Relaxed structures from a DFT study of BuSH adsorbed on amorphous SiO2 with 4.1 F per nm²

They can include metastable forms and reference structures, such as a clean host or a free molecule. Learned potentials proposed many of the starting structures, and made any amorphous part.

A slab (C4F6H16O54SSi29), relaxed in r2SCAN+rVV10 with the first 34 atoms held:
110
Lattice="12.0481 0 0 -0.1842 12.0409 0 0 0 31" pbc="T T F"
H 6.495 8.504 5
H 1.397 2.37 5.221
H 5.891 4.253 5.189
H 11.44 11.547 5.236
O 0.269 11.591 5.618
O 0.771 2.226 5.933
O 8.161 3.645 6.092
H 10.633 4.226 6.212
Si 6.606 3.958 6.436
Si 6.571 8.685 6.449
Si 0.771 0.764 6.654
O 7.192 10.182 6.744
H 2.94 4.14 6.884
Si 9.444 3.98 7.027
O 5.941 2.668 7.147
O 7.549 7.546 7.092
O 5.076 8.57 7.086
O 2.237 0.405 7.21
O 6.488 5.182 7.481
O 9.145 0.083 7.704
O 11.695 0.874 7.784
O 9.067 5.368 7.81
O 3.884 10.753 7.875
O 9.703 2.679 7.951
Si 7.654 6.183 7.968
Si 7.948 10.878 8
Si 3.326 0.06 8.346
Si 10.2 1.178 8.301
Si 4.285 9.267 8.312
O 8.806 9.659 8.647
O 2.967 8.441 8.835
O 6.863 11.426 9.101
O 5.329 9.28 9.562
O 2.308 11.819 9.685
Si 3.015 4.3 8.326
O 3.033 5.895 8.464
O 4.473 1.161 8.658
Si 5.358 2.513 8.66
O 4.376 3.74 8.992
O 1.793 3.605 9.133
O 7.318 6.45 9.524
Si 2.851 7.024 9.573
O 6.537 2.624 9.78
O 10.351 1.105 9.903
Si 9.184 9.48 10.222
O 1.396 6.783 10.258
O 10.661 10.031 10.494
O 11.73 3.298 10.55
O 4.119 7.041 10.598
Si 1.3 3.322 10.653
O 9.01 7.964 10.74
Si 7.104 11.495 10.709
O 9.044 3.187 10.758
Si 10.459 2.376 10.912
Si 4.966 8.405 10.928
Si 7.61 2.446 10.975
Si 7.662 7.088 10.961
Si 2.003 0.293 11.133
O 7.957 0.872 11.054
O 8.15 10.352 11.099
O 1.95 1.926 11.187
O 0.325 11.806 11.363
O 6.409 7.966 11.509
O 1.724 4.582 11.617
Si 1.181 6.12 11.727
O 5.854 11.358 11.735
O 3.982 9.29 11.85
Si 11.405 10.607 11.807
O 7.971 5.943 12.055
O 2.76 11.643 12.256
O 10.73 1.84 12.401
O 11.724 6.086 12.352
O 0.195 9.339 12.35
O 7.087 2.816 12.469
O 1.927 7.207 12.69
H 4.173 5.33 12.908
O 10.355 11.265 12.872
Si 3.355 10.295 12.953
H 3.405 2.959 13.13
Si 1.138 8.483 13.357
Si 5.899 11.377 13.377
Si 10.266 0.72 13.457
F 9.231 4.231 13.526
Si 8.575 5.667 13.509
O 8.742 1.072 13.842
Si 7.371 1.924 13.808
O 6.192 0.835 13.937
Si 11.325 6.478 13.893
O 9.731 6.711 13.926
O 2.246 9.534 13.861
F 7.122 10.518 13.863
O 4.54 10.751 13.941
C 4.332 5.28 13.989
H 1.105 2.726 14.081
H 5.306 4.819 14.149
C 3.251 3.011 14.213
H 2.01 1.223 14.305
H 2.257 4.919 14.409
O 0.095 7.786 14.397
S 4.431 7.015 14.548
C 1.968 2.279 14.582
F 7.457 5.706 14.599
H 4.112 2.512 14.668
C 3.228 4.473 14.651
F 11.13 0.861 14.76
F 11.692 5.273 14.835
F 7.285 2.886 15.04
H 5.27 6.809 15.574
H 1.776 2.329 15.656
H 3.324 4.538 15.739

A slab (C4F6H16O54SSi29), relaxed in r2SCAN+rVV10 with the first 34 atoms held:
110
Lattice="12.0481 0 0 -0.1842 12.0409 0 0 0 31" pbc="T T F"
H 6.495 8.504 5
H 1.397 2.37 5.221
H 5.891 4.253 5.189
H 11.44 11.547 5.236
O 0.269 11.591 5.618
O 0.771 2.226 5.933
O 8.161 3.645 6.092
H 10.633 4.226 6.212
Si 6.606 3.958 6.436
Si 6.571 8.685 6.449
Si 0.771 0.764 6.654
O 7.192 10.182 6.744
H 2.94 4.14 6.884
Si 9.444 3.98 7.027
O 5.941 2.668 7.147
O 7.549 7.546 7.092
O 5.076 8.57 7.086
O 2.237 0.405 7.21
O 6.488 5.182 7.481
O 9.145 0.083 7.704
O 11.695 0.874 7.784
O 9.067 5.368 7.81
O 3.884 10.753 7.875
O 9.703 2.679 7.951
Si 7.654 6.183 7.968
Si 7.948 10.878 8
Si 3.326 0.06 8.346
Si 10.2 1.178 8.301
Si 4.285 9.267 8.312
O 8.806 9.659 8.647
O 2.967 8.441 8.835
O 6.863 11.426 9.101
O 5.329 9.28 9.562
O 2.308 11.819 9.685
Si 3.014 4.303 8.324
O 3.04 5.899 8.449
O 4.475 1.159 8.657
Si 5.357 2.514 8.659
O 4.372 3.738 8.993
O 1.785 3.623 9.131
O 7.318 6.452 9.524
Si 2.858 7.019 9.565
O 6.538 2.628 9.774
O 10.347 1.103 9.904
Si 9.184 9.485 10.223
O 1.407 6.774 10.254
O 10.659 10.038 10.501
O 11.734 3.286 10.555
O 4.131 7.033 10.583
Si 1.304 3.319 10.65
O 9.011 7.968 10.74
Si 7.101 11.498 10.709
O 9.045 3.187 10.758
Si 10.458 2.372 10.915
Si 4.974 8.395 10.921
Si 7.609 2.45 10.971
Si 7.671 7.083 10.961
Si 2.009 0.293 11.137
O 7.953 0.875 11.052
O 8.145 10.351 11.1
O 1.975 1.928 11.164
O 0.323 11.821 11.36
O 6.41 7.95 11.52
O 1.721 4.575 11.625
Si 1.187 6.116 11.724
O 5.849 11.361 11.733
Si 11.408 10.623 11.809
O 4.01 9.252 11.885
O 7.987 5.936 12.049
O 2.771 11.607 12.232
O 11.723 6.093 12.336
O 10.719 1.843 12.409
O 0.208 9.357 12.35
O 7.08 2.823 12.46
O 1.927 7.203 12.69
O 10.355 11.271 12.877
H 3.346 3.022 13.037
H 4.154 5.42 13.01
Si 3.362 10.282 12.958
Si 1.137 8.484 13.348
Si 5.893 11.387 13.375
Si 10.25 0.722 13.463
Si 8.57 5.673 13.516
F 9.206 4.229 13.557
O 8.719 1.069 13.829
Si 7.357 1.933 13.802
O 6.172 0.848 13.928
Si 11.328 6.476 13.88
O 9.736 6.707 13.926
O 2.268 9.503 13.871
F 7.122 10.534 13.86
O 4.544 10.746 13.945
C 3.309 2.997 14.128
H 5.328 4.749 14.123
C 4.373 5.279 14.075
H 5.203 7.286 14.241
H 0.94 2.82 14.357
O 0.096 7.785 14.388
H 4.196 2.459 14.47
H 2.305 4.858 14.523
F 7.439 5.762 14.588
S 1.919 1.951 14.662
C 3.288 4.405 14.697
F 11.079 0.87 14.786
F 11.71 5.264 14.808
C 4.506 6.629 14.767
H 3.542 7.138 14.822
F 7.27 2.893 15.034
H 3.413 4.361 15.784
H 4.875 6.508 15.787

A slab (C4F6H16O54SSi29), relaxed in r2SCAN+rVV10 with the first 34 atoms held:
110
Lattice="12.0481 0 0 -0.1842 12.0409 0 0 0 31" pbc="T T F"
H 6.495 8.504 5
H 1.397 2.37 5.221
H 5.891 4.253 5.189
H 11.44 11.547 5.236
O 0.269 11.591 5.618
O 0.771 2.226 5.933
O 8.161 3.645 6.092
H 10.633 4.226 6.212
Si 6.606 3.958 6.436
Si 6.571 8.685 6.449
Si 0.771 0.764 6.654
O 7.192 10.182 6.744
H 2.94 4.14 6.884
Si 9.444 3.98 7.027
O 5.941 2.668 7.147
O 7.549 7.546 7.092
O 5.076 8.57 7.086
O 2.237 0.405 7.21
O 6.488 5.182 7.481
O 9.145 0.083 7.704
O 11.695 0.874 7.784
O 9.067 5.368 7.81
O 3.884 10.753 7.875
O 9.703 2.679 7.951
Si 7.654 6.183 7.968
Si 7.948 10.878 8
Si 3.326 0.06 8.346
Si 10.2 1.178 8.301
Si 4.285 9.267 8.312
O 8.806 9.659 8.647
O 2.967 8.441 8.835
O 6.863 11.426 9.101
O 5.329 9.28 9.562
O 2.308 11.819 9.685
Si 3.016 4.3 8.327
O 3.028 5.894 8.467
O 4.472 1.162 8.658
Si 5.359 2.513 8.661
O 4.38 3.743 8.991
O 1.797 3.6 9.134
O 7.318 6.449 9.525
Si 2.848 7.025 9.574
O 6.532 2.617 9.787
O 10.344 1.101 9.902
Si 9.184 9.478 10.221
O 1.388 6.795 10.251
O 11.723 3.294 10.532
O 10.66 10.032 10.488
Si 1.292 3.323 10.649
O 4.115 7.04 10.6
O 9.011 7.962 10.741
Si 7.103 11.49 10.709
O 9.037 3.183 10.756
Si 10.454 2.375 10.905
Si 4.962 8.405 10.929
Si 7.608 2.439 10.98
Si 7.661 7.088 10.962
Si 2.002 0.297 11.132
O 7.957 0.866 11.06
O 8.149 10.347 11.099
O 1.946 1.932 11.196
O 0.321 11.813 11.351
O 6.407 7.966 11.508
O 1.692 4.592 11.613
Si 1.153 6.132 11.715
O 5.854 11.35 11.734
O 3.971 9.297 11.837
Si 11.406 10.613 11.797
O 7.971 5.941 12.055
O 11.692 6.113 12.329
O 0.201 9.348 12.338
O 2.751 11.646 12.263
O 10.734 1.844 12.394
O 7.094 2.803 12.48
O 1.905 7.202 12.693
O 10.359 11.268 12.868
Si 3.35 10.294 12.951
H 3.636 5.35 13.077
H 5.321 5.021 13.424
Si 1.127 8.489 13.354
Si 5.905 11.357 13.376
Si 10.285 0.723 13.455
F 9.246 4.214 13.504
Si 8.576 5.643 13.505
H 4.338 2.617 13.618
H 2.66 3.106 13.684
Si 7.385 1.909 13.819
O 6.218 0.809 13.945
O 8.765 1.072 13.86
C 4.371 5.301 13.881
Si 11.317 6.484 13.884
O 9.72 6.69 13.948
O 2.245 9.528 13.861
F 7.121 10.483 13.854
O 4.54 10.74 13.937
C 3.55 2.952 14.302
O 0.072 7.802 14.387
S 4.474 7.015 14.486
F 7.45 5.648 14.588
F 11.176 0.87 14.738
F 11.732 5.276 14.8
H 2.958 0.94 14.876
C 3.945 4.287 14.93
F 7.287 2.868 15.052
C 3.275 1.875 15.342
H 5.484 6.824 15.349
H 3.1 4.686 15.5
H 4.763 4.139 15.643
H 4.168 1.665 15.933
H 2.484 2.189 16.027
